Relaxed structures: MgCrMn2B4

In MgCrMn2B4, every Cr atom was replaced by Mo or W. Each began in the structure of MgCrMn2B4, and the atoms and the lattice relaxed within its symmetry.

MgCrMn2B4 (Pmmm), relaxed in r2SCAN (our DFT code):
{"group": "Pmmm", "cell": {"a": 2.858, "b": 2.893, "c": 8.661}, "sites": [["B", "2q", 0, 0, 0.2853], ["B", "2r", 0, 0.5, 0.3999], ["Cr", "1d", 0.5, 0, 0.5], ["Mg", "1a", 0, 0, 0], ["Mn", "2t", 0.5, 0.5, 0.2309]]}

MgCrMn2B4 (Pmmm), relaxed in rev-vdW-DF2 (VASP):
{"group": "Pmmm", "cell": {"a": 2.875, "b": 2.903, "c": 8.636}, "sites": [["B", "2q", 0, 0, 0.2854], ["B", "2r", 0, 0.5, 0.3992], ["Cr", "1d", 0.5, 0, 0.5], ["Mg", "1a", 0, 0, 0], ["Mn", "2t", 0.5, 0.5, 0.2279]]}

MgCrMn2B4 (Pmmm), relaxed in OFR2 (VASP):
{"group": "Pmmm", "cell": {"a": 2.855, "b": 2.894, "c": 8.646}, "sites": [["B", "2q", 0, 0, 0.2838], ["B", "2r", 0, 0.5, 0.3995], ["Cr", "1d", 0.5, 0, 0.5], ["Mg", "1a", 0, 0, 0], ["Mn", "2t", 0.5, 0.5, 0.2294]]}

MgMoMn2B4 (Pmmm), relaxed in PBEsol (our DFT code):
{"group": "Pmmm", "cell": {"a": 2.944, "b": 2.961, "c": 8.713}, "sites": [["B", "2q", 0, 0, 0.2792], ["B", "2s", 0.5, 0, 0.392], ["Mg", "1a", 0, 0, 0], ["Mn", "2t", 0.5, 0.5, 0.2261], ["Mo", "1g", 0, 0.5, 0.5]]}

MgMoMn2B4 (Pmmm), relaxed in OFR2 (VASP):
{"group": "Pmmm", "cell": {"a": 2.953, "b": 2.962, "c": 8.718}, "sites": [["B", "2q", 0, 0, 0.2775], ["B", "2s", 0.5, 0, 0.3918], ["Mg", "1a", 0, 0, 0], ["Mn", "2t", 0.5, 0.5, 0.2252], ["Mo", "1g", 0, 0.5, 0.5]]}

MgWMn2B4 (Pmmm), relaxed in PBEsol (our DFT code):
{"group": "Pmmm", "cell": {"a": 2.945, "b": 2.975, "c": 8.714}, "sites": [["B", "2q", 0, 0, 0.2791], ["B", "2s", 0.5, 0, 0.3918], ["Mg", "1a", 0, 0, 0], ["Mn", "2t", 0.5, 0.5, 0.2265], ["W", "1g", 0, 0.5, 0.5]]}

MgWMn2B4 (Pmmm), relaxed in rev-vdW-DF2 (VASP):
{"group": "Pmmm", "cell": {"a": 2.958, "b": 3.001, "c": 8.714}, "sites": [["B", "2q", 0, 0, 0.2788], ["B", "2s", 0.5, 0, 0.391], ["Mg", "1a", 0, 0, 0], ["Mn", "2t", 0.5, 0.5, 0.2243], ["W", "1g", 0, 0.5, 0.5]]}

MgWMn2B4 (Pmmm), relaxed in OFR2 (VASP):
{"group": "Pmmm", "cell": {"a": 2.952, "b": 2.975, "c": 8.724}, "sites": [["B", "2q", 0, 0, 0.2774], ["B", "2s", 0.5, 0, 0.3917], ["Mg", "1a", 0, 0, 0], ["Mn", "2t", 0.5, 0.5, 0.2258], ["W", "1g", 0, 0.5, 0.5]]}

MgWMn2B4 (Pmmm), relaxed in HSE06 (our DFT code):
{"group": "Pmmm", "cell": {"a": 2.951, "b": 2.951, "c": 8.702}, "sites": [["B", "2q", 0, 0, 0.2775], ["B", "2r", 0, 0.5, 0.392], ["Mg", "1a", 0, 0, 0], ["Mn", "2t", 0.5, 0.5, 0.2266], ["W", "1d", 0.5, 0, 0.5]]}

MgWMn2B4 (Pmmm), relaxed in HISS (our DFT code):
{"group": "Pmmm", "cell": {"a": 2.952, "b": 2.953, "c": 8.486}, "sites": [["B", "2q", 0, 0, 0.2745], ["B", "2r", 0, 0.5, 0.3888], ["Mg", "1a", 0, 0, 0], ["Mn", "2t", 0.5, 0.5, 0.2165], ["W", "1d", 0.5, 0, 0.5]]}

MgWMn2B4 (Pmmm), held on the lattice of MgCrMn2B4, relaxed in r2SCAN (our DFT code):
{"group": "Pmmm", "cell": {"a": 2.858, "b": 2.893, "c": 8.661}, "sites": [["B", "2q", 0, 0, 0.2749], ["B", "2r", 0, 0.5, 0.3899], ["Mg", "1a", 0, 0, 0], ["Mn", "2t", 0.5, 0.5, 0.2215], ["W", "1d", 0.5, 0, 0.5]]}

MgWMn2B4 (Pmmm), held on the lattice of MgCrMn2B4, relaxed in PBEsol (our DFT code):
{"group": "Pmmm", "cell": {"a": 2.849, "b": 2.886, "c": 8.64}, "sites": [["B", "2q", 0, 0, 0.275], ["B", "2r", 0, 0.5, 0.3896], ["Mg", "1a", 0, 0, 0], ["Mn", "2t", 0.5, 0.5, 0.2207], ["W", "1d", 0.5, 0, 0.5]]}

MgWMn2B4 (Pmmm), held on the lattice of MgCrMn2B4, relaxed in OFR2 (VASP):
{"group": "Pmmm", "cell": {"a": 2.855, "b": 2.894, "c": 8.645}, "sites": [["B", "2q", 0, 0, 0.2734], ["B", "2r", 0, 0.5, 0.3896], ["Mg", "1a", 0, 0, 0], ["Mn", "2t", 0.5, 0.5, 0.2201], ["W", "1d", 0.5, 0, 0.5]]}
